Relaxed surfaces of Ni5Cu2Zn6 (I-43m)

Miller indices refer to the conventional cell with roughly a = 8.5 Å. A slab's termination, or an adsorbate's site, needn't be the most stable one. Unless it was free, the lattice is the bulk crystal's, which may come from another functional.

A (110) slab (8 Cu, 20 Ni and 24 Zn atoms), relaxed in r2SCAN:
52
Lattice="7.4022 0 0 -2.4674 6.9788 0 0 0 24.8042" pbc="T T F"
Zn 2.769 1.199 7.224
Zn 0.207 3.01 7.224
Zn 2.636 3.727 7.249
Ni 5.535 1.239 7.412
Ni -0.677 5.631 7.412
Ni 4.08 5.77 7.421
Zn 5.19 3.668 7.58
Zn 1.728 6.116 7.58
Cu 0.475 0.672 8.059
Zn 4.137 1.976 9.344
Ni 6.542 2.395 9.35
Zn 0.484 4.559 9.344
Ni 0.077 6.966 9.35
Cu 5.819 0.003 9.418
Ni 1.726 2.441 9.35
Cu -1.936 5.487 9.418
Ni 3.215 4.547 9.456
Cu 0.513 0.725 10.6
Zn 5.147 3.61 11.059
Zn 1.688 6.056 11.059
Zn 2.844 1.24 11.433
Zn 0.221 3.095 11.433
Ni 5.681 1.236 11.539
Ni -0.728 5.768 11.539
Ni 4.102 5.801 11.474
Zn 2.677 3.785 11.726
Zn 0.209 0.296 13.078
Ni 1.635 2.312 13.33
Ni 4.207 2.279 13.265
Ni 0.746 4.726 13.265
Zn 5.312 4.729 13.371
Zn 2.688 6.584 13.371
Zn 2.68 0.121 13.745
Zn -0.78 2.567 13.745
Cu 2.98 4.214 14.204
Ni 0.748 1.058 15.348
Cu 2.998 1.998 15.386
Cu 0.884 3.493 15.386
Zn 5.419 1.069 15.46
Ni 5.012 3.477 15.454
Zn -0.798 5.465 15.46
Ni 1.608 5.884 15.454
Ni 4.194 5.931 15.454
Cu 2.942 4.161 16.745
Zn 2.723 0.178 17.224
Zn -0.74 2.627 17.224
Ni 4.258 2.142 17.392
Ni 1.613 2.281 17.383
Ni 0.6 4.728 17.392
Zn 0.168 0.238 17.555
Zn 5.236 4.688 17.58
Zn 2.675 6.5 17.58

A (100) slab (12 Cu, 30 Ni and 36 Zn atoms), relaxed in r2SCAN:
78
Lattice="8.5473 0 0 0 8.5473 0 0 0 26.9609" pbc="T T F"
Zn 5.92 2.536 7.492
Ni 8.274 3.122 7.509
Ni 0.273 5.425 7.509
Zn 2.627 6.011 7.492
Cu 7.613 0.842 7.964
Cu 0.934 7.706 7.964
Ni 4.274 4.274 8.432
Ni 1.325 1.473 8.534
Zn 1.833 3.828 8.538
Zn 6.715 4.719 8.538
Ni 7.222 7.075 8.534
Zn 3.695 1.89 8.668
Zn 4.852 6.657 8.668
Zn 5.743 0.303 9.541
Zn 2.804 8.244 9.541
Zn 8.263 2.775 9.835
Zn 0.284 5.772 9.835
Ni 5.696 2.802 9.885
Ni 2.851 5.745 9.885
Ni 0 0 10.053
Cu 3.37 3.434 10.567
Cu 5.177 5.113 10.567
Zn 1.68 1.592 10.997
Zn 6.867 6.956 10.997
Ni 4.269 1.264 11.312
Ni 4.278 7.284 11.312
Ni 1.282 4.287 11.42
Ni 7.265 4.26 11.42
Zn 6.882 1.552 11.579
Zn 1.666 6.995 11.579
Cu 5.186 3.34 12.316
Cu 3.361 5.208 12.316
Ni 0 0 12.551
Zn 0.273 2.64 12.913
Ni 2.798 2.782 12.862
Ni 5.749 5.765 12.862
Zn 8.275 5.908 12.913
Zn 2.673 0.311 12.951
Zn 5.874 8.237 12.951
Zn 4.584 1.6 14.01
Zn 6.913 4.001 14.048
Zn 1.634 4.546 14.048
Zn 3.963 6.947 14.01
Ni 7.056 1.475 14.099
Ni 1.492 7.072 14.099
Ni 4.274 4.274 14.41
Cu 0.934 0.912 14.644
Cu 7.613 7.635 14.644
Zn 2.722 2.608 15.382
Zn 5.826 5.939 15.382
Ni 0.013 2.992 15.541
Ni 8.534 5.556 15.541
Ni 5.537 0.005 15.649
Ni 3.01 8.543 15.649
Zn 5.865 2.594 15.964
Zn 2.682 5.954 15.964
Cu 7.708 0.903 16.394
Cu 0.839 7.644 16.394
Ni 4.274 4.274 16.908
Ni 1.472 1.422 17.076
Zn 1.499 3.99 17.126
Zn 7.048 4.558 17.126
Ni 7.076 7.125 17.076
Zn 3.971 1.47 17.42
Zn 4.576 7.078 17.42
Zn 6.164 0.579 18.293
Zn 2.383 7.969 18.293
Zn 8.102 2.441 18.423
Ni 5.746 2.949 18.427
Ni 2.801 5.599 18.427
Zn 0.446 6.106 18.423
Ni 0 0 18.529
Cu 3.432 3.339 18.997
Cu 5.115 5.208 18.997
Zn 1.737 1.647 19.469
Ni 1.152 4 19.452
Ni 7.396 4.547 19.452
Zn 6.81 6.901 19.469

A (211) slab (12 Cu, 30 Ni and 36 Zn atoms), relaxed in r2SCAN with the first 32 atoms held:
78
Lattice="7.4022 0 0 0 12.0877 0 0 0 24.4847" pbc="T T F"
Ni 0.074 0 10.436
Cu 3.388 0 10.436
Zn 0.187 4.406 10.559
Zn 0.187 7.681 10.559
Zn 5.122 3.734 10.701
Zn 5.122 8.354 10.701
Cu 5.451 1.263 11.165
Cu 5.451 10.824 11.165
Zn 2.861 6.044 11.505
Ni 5.666 6.044 11.47
Zn 0.394 2.096 11.646
Zn 0.394 9.992 11.646
Ni 3.199 2.126 11.663
Ni 3.199 9.962 11.663
Zn 1.699 0 12.327
Cu 0.516 6.044 12.467
Ni 1.736 3.918 12.698
Ni 6.555 3.968 12.727
Ni 6.555 8.119 12.727
Ni 1.736 8.17 12.698
Ni 4.087 0 12.832
Ni 6.671 0 12.891
Zn 4.166 4.406 12.98
Zn 4.166 7.681 12.98
Zn 5.122 2.096 13.537
Zn 5.122 9.992 13.537
Ni 2.542 6.044 13.925
Cu 5.855 6.044 13.925
Zn 2.655 1.638 14.049
Zn 2.655 10.45 14.049
Zn 0.187 2.31 14.19
Zn 0.187 9.778 14.19
Zn 5.239 1.372 7.181
Zn 5.239 10.715 7.181
Zn 2.573 2.344 7.255
Zn 2.573 9.744 7.255
Cu 3.113 4.731 7.769
Cu 3.113 7.357 7.769
Zn 0.309 0 7.93
Ni 3.162 0 7.98
Zn 5.526 3.987 8.143
Zn 5.526 8.1 8.143
Ni 0.861 3.852 8.331
Ni 0.861 8.236 8.331
Zn 6.867 6.044 8.529
Cu 5.433 0 9.105
Ni 4.105 2.14 9.165
Ni 6.686 2.12 9.193
Ni 4.105 9.948 9.165
Ni 6.686 9.968 9.193
Ni 1.725 6.044 9.274
Ni 4.424 6.044 9.312
Zn 1.701 1.593 9.483
Zn 1.701 10.495 9.483
Zn 2.656 3.941 10.113
Zn 2.656 8.146 10.113
Cu 0.523 4.759 14.598
Cu 0.523 7.329 14.598
Ni 0.9 0 14.77
Zn 5.546 0 14.963
Ni 5.606 3.919 15.211
Ni 5.606 8.168 15.211
Zn 2.907 3.949 15.407
Zn 2.907 8.138 15.407
Zn 4.288 6.044 15.848
Ni 4.182 1.938 15.912
Ni 4.182 10.15 15.912
Ni 1.548 2.024 16.203
Ni 1.783 6.044 16.219
Ni 6.671 6.044 16.214
Ni 1.548 10.064 16.203
Cu 2.849 0 16.264
Zn 6.46 2.035 16.662
Zn 6.46 10.053 16.662
Zn 0.492 4.088 16.939
Zn 0.492 8 16.939
Cu 0.343 0 17.061
Ni 5.153 0 17.179

A (310) slab (16 Cu, 40 Ni and 48 Zn atoms), relaxed in r2SCAN:
104
Lattice="8.5473 0 0 -4.2736 13.5144 0 0 0 24.5338" pbc="T T F"
Zn 7.024 0.285 7.173
Cu 5.191 2.022 7.183
Zn -0.366 4.66 7.336
Ni 5.747 4.463 7.441
Ni -1.477 8.835 7.469
Ni -0.028 13.232 7.539
Cu 3.421 3.642 7.623
Zn 4.742 9.375 7.591
Zn 1.735 0.129 7.661
Zn 5.677 6.932 7.82
Zn -1.62 11.193 8.115
Ni 4.291 11.88 8.127
Zn 2.622 7.538 8.209
Ni 1.176 2.667 8.34
Ni 7.243 2.673 8.347
Zn 0.619 9.541 8.267
Zn 1.739 5.229 8.419
Ni 0.035 7.056 8.361
Zn 1.737 11.827 8.408
Cu 3.347 1.528 8.8
Ni 2.886 9.858 9.024
Ni 4.16 5.507 9.073
Ni 5.738 0.774 9.191
Zn 8.308 0.656 9.274
Cu 5.129 3.231 9.403
Zn 6.789 5.218 9.413
Zn -1.488 8.478 9.789
Cu 5.226 10.279 9.813
Ni 4.339 7.927 9.912
Zn -0.289 12.71 9.888
Ni 2.77 3.618 10.036
Ni -2.757 12.634 9.987
Zn 0.293 3.848 10.255
Zn 1.496 8.333 10.407
Cu 3.361 11.965 10.35
Zn 1.629 1.574 10.688
Zn 6.931 2.145 10.844
Ni -0.088 6.436 10.794
Zn 2.472 5.959 10.854
Ni 1.238 10.826 10.875
Ni 4.249 1.733 11.093
Ni -1.275 10.828 11.095
Zn 5.959 6.63 11.31
Cu 3.389 9.699 11.399
Zn 4.542 4.498 11.509
Zn 1.572 13.401 11.499
Ni 7.043 4.493 11.76
Ni -2.83 8.98 11.842
Ni -0.004 0.15 11.861
Zn -0.398 8.75 12.099
Cu -3.424 11.386 12.069
Zn -1.601 13.183 12.058
Zn 3.875 7.468 12.436
Zn 2.672 3.035 12.476
Cu 0.85 4.831 12.465
Ni -0.004 2.553 12.672
Ni 1.444 7.237 12.692
Ni 2.769 11.724 12.774
Zn 5.845 2.816 13.035
Zn 0.268 11.718 13.025
Cu -0.884 6.518 13.134
Zn 1.687 9.587 13.223
Ni 4.248 0.971 13.441
Ni 2.998 5.389 13.438
Zn 6.933 0.559 13.689
Ni 5.511 5.393 13.66
Ni 4.186 9.782 13.74
Zn -1.802 10.259 13.68
Zn 1.628 1.128 13.844
Zn 5.771 7.885 14.126
Cu -0.913 4.252 14.184
Zn 4.567 12.368 14.279
Ni 1.517 3.583 14.547
Ni -1.504 12.599 14.497
Zn 3.985 3.509 14.646
Ni 0.067 8.29 14.622
Cu 0.952 5.937 14.721
Zn 2.786 7.739 14.745
Zn 2.515 11 15.12
Cu 0.855 12.986 15.131
Ni 5.738 1.929 15.343
Zn -0.239 2.047 15.261
Ni -1.387 6.36 15.51
Ni -0.114 10.711 15.461
Cu 3.346 1.175 15.733
Zn 6.01 4.391 16.127
Zn -2.535 10.988 16.115
Ni 1.175 0.036 16.194
Ni 7.243 0.03 16.187
Ni 4.308 9.161 16.173
Zn 4.893 6.677 16.265
Zn -1.652 8.68 16.324
Ni 0.017 4.337 16.407
Zn 2.652 5.024 16.42
Zn 1.403 9.285 16.711
Zn 1.735 2.574 16.874
Zn 0.469 6.84 16.943
Cu -0.852 12.576 16.91
Ni 4.245 2.986 16.995
Ni 2.796 7.382 17.065
Ni 1.473 11.754 17.092
Zn 3.907 11.557 17.198
Cu 5.191 0.682 17.35
Zn 7.024 2.418 17.361

A (111) slab (20 Cu, 50 Ni and 60 Zn atoms), relaxed in r2SCAN with the first 46 atoms held:
130
Lattice="12.0877 0 0 6.0438 10.4682 0 0 0 26.3981" pbc="T T F"
Ni 6.044 1.034 11.037
Ni 3.918 4.717 11.037
Ni 8.17 4.717 11.037
Cu 6.044 3.489 11.226
Ni 3.968 2.291 11.926
Ni 8.119 2.291 11.926
Ni 6.044 5.886 11.926
Ni 12.088 2.455 12.042
Zn 10.45 6.033 12.005
Zn 13.725 6.033 12.005
Zn 12.088 8.87 12.005
Ni 8.17 9.241 12.042
Ni 16.005 9.241 12.042
Ni 0 0 12.848
Zn 4.406 0.124 12.96
Zn 7.681 0.124 12.96
Zn 2.31 3.754 12.96
Zn 9.778 3.754 12.96
Zn 3.948 6.59 12.96
Zn 8.14 6.59 12.96
Zn 2.096 1.21 13.167
Zn 9.992 1.21 13.167
Zn 6.044 8.048 13.167
Cu 6.044 2.031 13.289
Cu 4.781 4.219 13.289
Cu 7.307 4.219 13.289
Ni 12.088 4.524 13.505
Ni 9.962 8.206 13.505
Ni 14.214 8.206 13.505
Cu 12.088 6.979 13.693
Ni 10.012 5.781 14.393
Ni 14.163 5.781 14.393
Ni 12.088 9.375 14.393
Zn 12.088 1.891 14.472
Ni 3.918 2.262 14.509
Ni 8.17 2.262 14.509
Ni 6.044 5.944 14.509
Zn 7.681 9.523 14.472
Zn 16.494 9.523 14.472
Ni 6.044 3.489 15.315
Zn 10.45 3.613 15.428
Zn 13.725 3.613 15.428
Zn 8.354 7.244 15.428
Zn 15.821 7.244 15.428
Zn 9.992 10.08 15.428
Zn 14.184 10.08 15.428
Zn 12.088 1.565 7.139
Zn 7.399 9.686 7.139
Zn 16.776 9.686 7.139
Ni 3.893 2.247 7.417
Ni 8.195 2.247 7.417
Ni 6.044 5.973 7.417
Ni 6.044 3.489 7.765
Zn 6.044 1.074 7.964
Zn 10.392 3.613 7.969
Zn 13.783 3.613 7.969
Zn 3.952 4.697 7.964
Zn 8.135 4.697 7.964
Zn 8.325 7.193 7.969
Zn 15.85 7.193 7.969
Zn 10.021 10.13 7.969
Zn 14.154 10.13 7.969
Cu 12.088 5.495 8.351
Cu 10.803 7.721 8.351
Cu 13.373 7.721 8.351
Ni 2.082 1.202 8.52
Ni 10.006 1.202 8.52
Ni 6.044 8.065 8.52
Cu 0 0 9.001
Ni 12.088 2.476 9.394
Ni 8.188 9.23 9.394
Ni 15.987 9.23 9.394
Ni 9.91 5.721 9.452
Ni 14.266 5.721 9.452
Ni 12.088 9.494 9.452
Zn 4.531 2.616 9.591
Zn 7.557 2.616 9.591
Zn 6.044 5.237 9.591
Ni 12.088 6.979 10.345
Zn 3.753 0.274 10.477
Zn 8.335 0.274 10.477
Zn 2.114 3.113 10.477
Zn 9.974 3.113 10.477
Zn 4.404 7.081 10.477
Zn 7.683 7.081 10.477
Zn 12.088 4.569 10.708
Zn 10 8.184 10.708
Zn 14.175 8.184 10.708
Cu 1.306 0.754 10.84
Cu 10.782 0.754 10.84
Cu 6.044 8.961 10.84
Zn 6.044 1.065 15.591
Zn 3.945 4.701 15.591
Zn 8.143 4.701 15.591
Cu 12.088 5.529 15.714
Cu 10.832 7.704 15.714
Cu 13.343 7.704 15.714
Ni 2.104 1.215 15.937
Ni 9.983 1.215 15.937
Ni 6.044 8.038 15.937
Cu 0 0 16.246
Zn 4.336 2.503 16.841
Zn 7.752 2.503 16.841
Zn 6.044 5.462 16.841
Ni 12.088 2.392 16.93
Ni 8.115 9.272 16.93
Ni 16.06 9.272 16.93
Ni 9.947 5.743 17.04
Ni 14.229 5.743 17.04
Ni 12.088 9.451 17.04
Ni 12.088 6.979 17.639
Zn 3.808 0.188 18.002
Zn 8.28 0.188 18.002
Zn 2.067 3.204 18.002
Zn 10.021 3.204 18.002
Zn 12.088 4.637 17.98
Zn 4.303 7.076 18.002
Zn 7.785 7.076 18.002
Zn 10.06 8.15 17.98
Zn 14.115 8.15 17.98
Ni 6.044 1.191 18.132
Ni 4.054 4.638 18.132
Ni 8.034 4.638 18.132
Cu 1.313 0.758 18.231
Cu 10.775 0.758 18.231
Cu 6.044 8.952 18.231
Cu 6.044 3.489 18.718
Ni 3.993 2.305 19.101
Ni 8.095 2.305 19.101
Ni 6.044 5.858 19.101

A (321) slab (20 Cu, 50 Ni and 60 Zn atoms), relaxed in r2SCAN with the first 46 atoms held:
130
Lattice="7.4022 0 0 -2.4674 18.4642 0 0 0 25.449" pbc="T T F"
Zn 0.187 0.24 10.716
Zn 1.699 10.194 10.734
Ni -1.736 16.29 11.035
Zn 2.861 16.284 11.069
Ni 2.542 3.957 11.161
Cu 5.855 3.957 11.161
Ni 4.087 10.098 11.23
Ni -0.731 10.087 11.288
Zn 5.122 7.907 11.526
Cu 0.516 2.578 11.639
Ni 1.736 13.971 11.838
Ni -0.847 14.015 11.877
Ni 5.666 1.637 11.965
Zn 2.861 1.67 11.954
Cu 0.516 16.102 12.013
Cu 0.516 5.059 12.116
Zn 0.187 7.573 12.127
Zn 2.655 8.26 12.115
Zn 4.166 14.397 12.208
Zn 5.122 12.023 12.318
Ni 1.736 18.146 12.642
Zn 2.861 5.786 12.746
Zn 2.655 11.476 12.734
Ni -0.847 18.091 12.661
Ni 5.666 5.812 12.768
Zn 4.166 17.613 12.827
Zn 4.166 3.599 13.018
Zn 0.187 12.11 13
Ni 0.731 9.696 13.319
Zn 5.329 9.69 13.353
Cu -1.547 15.826 13.446
Ni 2.542 15.826 13.446
Ni 6.555 3.504 13.515
Ni 1.736 3.493 13.572
Zn 0.187 1.312 13.81
Cu 0.516 14.448 13.923
Ni 4.203 7.376 14.123
Ni 1.62 7.421 14.161
Ni -1.736 13.507 14.249
Zn 2.861 13.539 14.238
Cu 2.983 9.508 14.298
Zn 2.655 0.979 14.411
Zn 5.122 1.666 14.4
Cu 0.516 16.929 14.401
Zn -0.768 7.803 14.492
Zn 0.187 5.429 14.603
Zn -1.748 14.893 7.422
Cu 3.239 15.267 7.394
Ni -0.677 8.556 7.524
Ni 4.117 8.737 7.469
Cu 5.491 10.819 7.498
Zn 4.936 2.358 7.593
Zn 1.725 9.264 7.592
Ni 0.804 14.717 7.646
Zn 0.249 3.189 7.702
Cu 3.209 18.458 7.81
Zn 2.581 6.817 7.933
Zn 1.703 12.318 7.94
Zn -0.35 16.916 7.877
Zn 0.18 6.042 8.092
Ni 4.155 12.946 8.085
Zn 0.718 0.458 8.175
Ni -0.69 12.892 8.236
Zn 5.16 6.778 8.276
Ni 3.355 0.586 8.403
Zn 2.792 4.338 8.642
Ni 5.636 4.401 8.759
Ni 0.105 10.587 8.81
Cu 3.394 10.667 8.785
Ni 1.849 16.688 8.829
Ni 4.499 16.735 8.905
Cu 5.466 9.193 9.395
Zn 2.48 14.327 9.446
Ni 6.551 2.053 9.479
Ni 1.751 2.158 9.527
Zn 0.447 8.253 9.659
Ni 3.21 8.321 9.719
Cu 0.497 4.251 9.81
Cu 5.459 11.653 9.838
Zn 0.073 15.063 9.849
Zn 5.068 14.19 9.868
Zn 4.171 2.569 9.966
Zn 5.059 0.14 10.188
Ni 6.531 6.228 10.355
Ni 1.739 6.291 10.375
Zn 0.475 12.424 10.41
Zn 0.126 17.917 10.385
Zn 4.143 5.745 10.452
Ni 3.251 12.374 10.549
Ni 4.209 11.552 14.9
Zn 5.099 4.955 15.008
Ni 1.631 11.517 14.977
Ni -1.71 17.729 15.046
Zn 2.823 17.676 15.038
Zn -0.778 11.006 15.077
Zn 4.24 15.5 15.233
Zn 2.623 5.514 15.318
Ni 3.365 3.138 15.411
Zn 0.496 3.07 15.601
Cu 0.93 9.207 15.7
Ni 5.014 9.206 15.733
Ni 1.815 15.334 15.749
Ni -0.848 15.36 15.955
Cu 2.989 7.879 16.138
Zn 0.11 13.174 16.09
Ni 6.544 0.829 16.39
Ni 3.986 0.86 16.483
Ni 0.692 6.906 16.616
Cu 2.983 10.435 16.72
Zn 5.021 13.478 16.661
Cu 5.324 2.84 16.848
Zn 5.374 6.893 16.83
Zn 0.325 17.242 16.83
Zn 1.498 0.89 16.862
Ni 6.64 4.828 16.905
Zn 2.559 12.877 16.89
Ni 4.018 4.84 17.2
Ni 0.593 11.019 17.187
Zn 5.081 16.959 17.252
Zn 5.357 11.043 17.355
Ni 3.423 15.141 17.536
Zn -0.658 8.886 17.641
Zn 2.707 17.525 17.64
Cu 2.833 2.719 17.684
Zn 1.515 4.759 17.662
Ni 0.19 2.702 17.809
Zn 0.96 14.928 17.85
Ni 1.728 8.835 17.946
Ni 4.257 8.803 17.953
Zn 2.929 6.742 18.266
